Relaxed structures: P-3m1 Tm2O2S(0001) on Fm-3m KCl(100)

5 cells of Tm2O2S(0001) on 3 of KCl(100), with [1-100] along [001]; the film is strained by +1.1% and −2.8% in the plane and +0.8% along its normal. The learned potential PET-MAD placed the film on the substrate, for up to three pairs of terminations. DFT then relaxed up to 6 Å on each side of the interface, with the rest of the substrate held and the rest of the film rigid, and the same atoms of each slab alone.

The interface (18 Cl, 18 K, 30 O, 15 S and 30 Tm atoms), relaxed in r2SCAN+rVV10:
111
Lattice="4.4126 4.4126 0 -8.8252 4.4126 0 0 0 50.4" pbc="T T F"
Cl -0.002 0.002 6.833
Cl -4.415 4.414 6.833
Cl -0.002 4.414 6.833
K -2.207 2.208 6.858
K 2.205 2.208 6.858
K -2.207 6.621 6.858
Cl -2.204 2.209 9.951
Cl 2.209 2.209 9.951
K -8.818 4.418 9.951
K -4.405 4.418 9.951
K 0.007 4.418 9.951
Cl -2.204 6.622 9.951
Cl 0 0 13.075
K -2.206 2.206 13.075
K 2.206 2.206 13.075
Cl -4.413 4.413 13.075
Cl 0 4.413 13.075
K -2.206 6.619 13.075
K 0 0 16.195
Cl -2.206 2.206 16.195
Cl 2.206 2.206 16.195
K -4.413 4.413 16.195
K 0 4.413 16.195
Cl -2.206 6.619 16.195
K -2.208 2.214 19.269
Cl -4.446 4.413 19.334
Cl -4.423 8.8 19.329
K 2.182 2.194 19.377
Cl 0.001 4.421 19.355
K -2.225 6.605 19.379
Cl -2.178 2.244 22.269
K -4.439 4.35 22.462
K 0.002 4.426 22.506
K 4.327 4.4 22.454
Cl -6.583 6.502 22.632
Cl -2.343 6.687 22.618
O -5.569 4.153 25.147
O -4.749 7.753 25.142
O 0.443 2.409 25.252
O -2.094 4.936 25.261
O 1.354 5.855 25.315
Tm -6.266 6.22 25.628
Tm -2.687 7.053 25.64
Tm -0.984 0.91 25.905
Tm -3.59 3.513 25.918
Tm -0.094 4.404 26
S -7.692 4.718 27.619
S -4.195 5.632 27.622
S -1.563 2.932 27.743
S 2.002 3.799 27.69
S -0.7 6.498 27.695
Tm 0.523 2.353 29.53
Tm -5.666 4.141 29.51
Tm -2.145 5.021 29.532
Tm 1.391 5.888 29.542
Tm -4.77 7.658 29.509
O -0.971 0.868 30.099
O -3.63 3.526 30.099
O -0.097 4.401 30.1
O -6.262 6.172 30.099
O -2.739 7.061 30.099
O -2.997 1.501 31.77
O 0.533 2.384 31.77
O -5.645 4.149 31.77
O -2.115 5.031 31.77
O -4.762 7.679 31.77
Tm -0.958 0.893 32.348
Tm -3.605 3.541 32.348
Tm -0.075 4.423 32.348
Tm -6.253 6.188 32.348
Tm -2.723 7.071 32.348
S -1.545 2.953 34.195
S 1.985 3.835 34.195
S -7.722 4.718 34.195
S -4.192 5.6 34.195
S -0.662 6.482 34.195
Tm 0.517 2.366 36.042
Tm -5.66 4.131 36.042
Tm -2.13 5.014 36.042
Tm 1.4 5.897 36.042
Tm -4.778 7.662 36.042
O -0.974 0.876 36.621
O -3.622 3.524 36.621
O -0.092 4.406 36.621
O -6.269 6.171 36.621
O -2.739 7.054 36.621
O -2.997 1.501 38.293
O 0.533 2.384 38.293
O -5.645 4.149 38.293
O -2.115 5.031 38.293
O -4.762 7.679 38.293
Tm -0.961 0.891 38.925
Tm -3.609 3.539 38.925
Tm -0.079 4.421 38.925
Tm -6.257 6.186 38.925
Tm -2.727 7.069 38.925
S -1.547 2.951 40.822
S 1.983 3.834 40.822
S -7.724 4.716 40.822
S -4.194 5.599 40.822
S -0.664 6.481 40.822
Tm 0.517 2.367 42.728
Tm -5.661 4.132 42.728
Tm -2.131 5.014 42.728
Tm 1.399 5.897 42.728
Tm -4.778 7.662 42.728
O -0.97 0.881 43.364
O -3.618 3.528 43.364
O -0.088 4.411 43.364
O -6.265 6.176 43.364
O -2.735 7.058 43.364

The strained slab of P-3m1 Tm2O2S(0001) alone (30 O, 15 S and 30 Tm atoms), relaxed in r2SCAN+rVV10:
75
Lattice="4.4126 4.4126 0 -8.8252 4.4126 0 0 0 32" pbc="T T F"
O 0.509 2.364 7.047
O -5.669 4.129 7.047
O -2.139 5.012 7.047
O 1.391 5.894 7.047
O -4.786 7.659 7.047
Tm -0.974 0.881 7.648
Tm -3.622 3.529 7.648
Tm -0.092 4.411 7.648
Tm -6.269 6.176 7.648
Tm -2.739 7.059 7.648
S -1.56 2.942 9.496
S 1.97 3.825 9.496
S -7.738 4.707 9.496
S -4.208 5.59 9.496
S -0.678 6.473 9.496
Tm 0.502 2.357 11.349
Tm -5.675 4.122 11.349
Tm -2.145 5.005 11.349
Tm 1.385 5.887 11.349
Tm -4.793 7.652 11.349
O -0.987 0.868 11.924
O -3.635 3.515 11.924
O -0.105 4.398 11.924
O -6.282 6.163 11.924
O -2.752 7.045 11.924
O 0.521 2.376 13.601
O -5.657 4.141 13.601
O -2.127 5.024 13.601
O 1.403 5.906 13.601
O -4.774 7.671 13.601
Tm -0.97 0.885 14.179
Tm -3.617 3.533 14.179
Tm -0.087 4.415 14.179
Tm -6.265 6.18 14.179
Tm -2.735 7.063 14.179
S -1.557 2.945 16.027
S 1.973 3.827 16.027
S -7.735 4.71 16.027
S -4.204 5.592 16.027
S -0.674 6.475 16.027
Tm 0.505 2.359 17.874
Tm -5.673 4.124 17.874
Tm -2.143 5.006 17.874
Tm 1.387 5.889 17.874
Tm -4.79 7.654 17.874
O -0.987 0.869 18.452
O -3.634 3.516 18.452
O -0.104 4.399 18.452
O -6.282 6.164 18.452
O -2.752 7.046 18.452
O 0.521 2.376 20.124
O -5.657 4.141 20.124
O -2.127 5.024 20.124
O 1.403 5.906 20.124
O -4.774 7.671 20.124
Tm -0.974 0.884 20.756
Tm -3.621 3.531 20.756
Tm -0.091 4.414 20.756
Tm -6.269 6.179 20.756
Tm -2.739 7.061 20.756
S -1.559 2.944 22.653
S 1.971 3.826 22.653
S -7.737 4.709 22.653
S -4.207 5.591 22.653
S -0.676 6.474 22.653
Tm 0.505 2.359 24.559
Tm -5.673 4.124 24.559
Tm -2.143 5.007 24.559
Tm 1.387 5.889 24.559
Tm -4.791 7.654 24.559
O -0.983 0.873 25.195
O -3.63 3.521 25.195
O -0.1 4.403 25.195
O -6.278 6.168 25.195
O -2.748 7.051 25.195
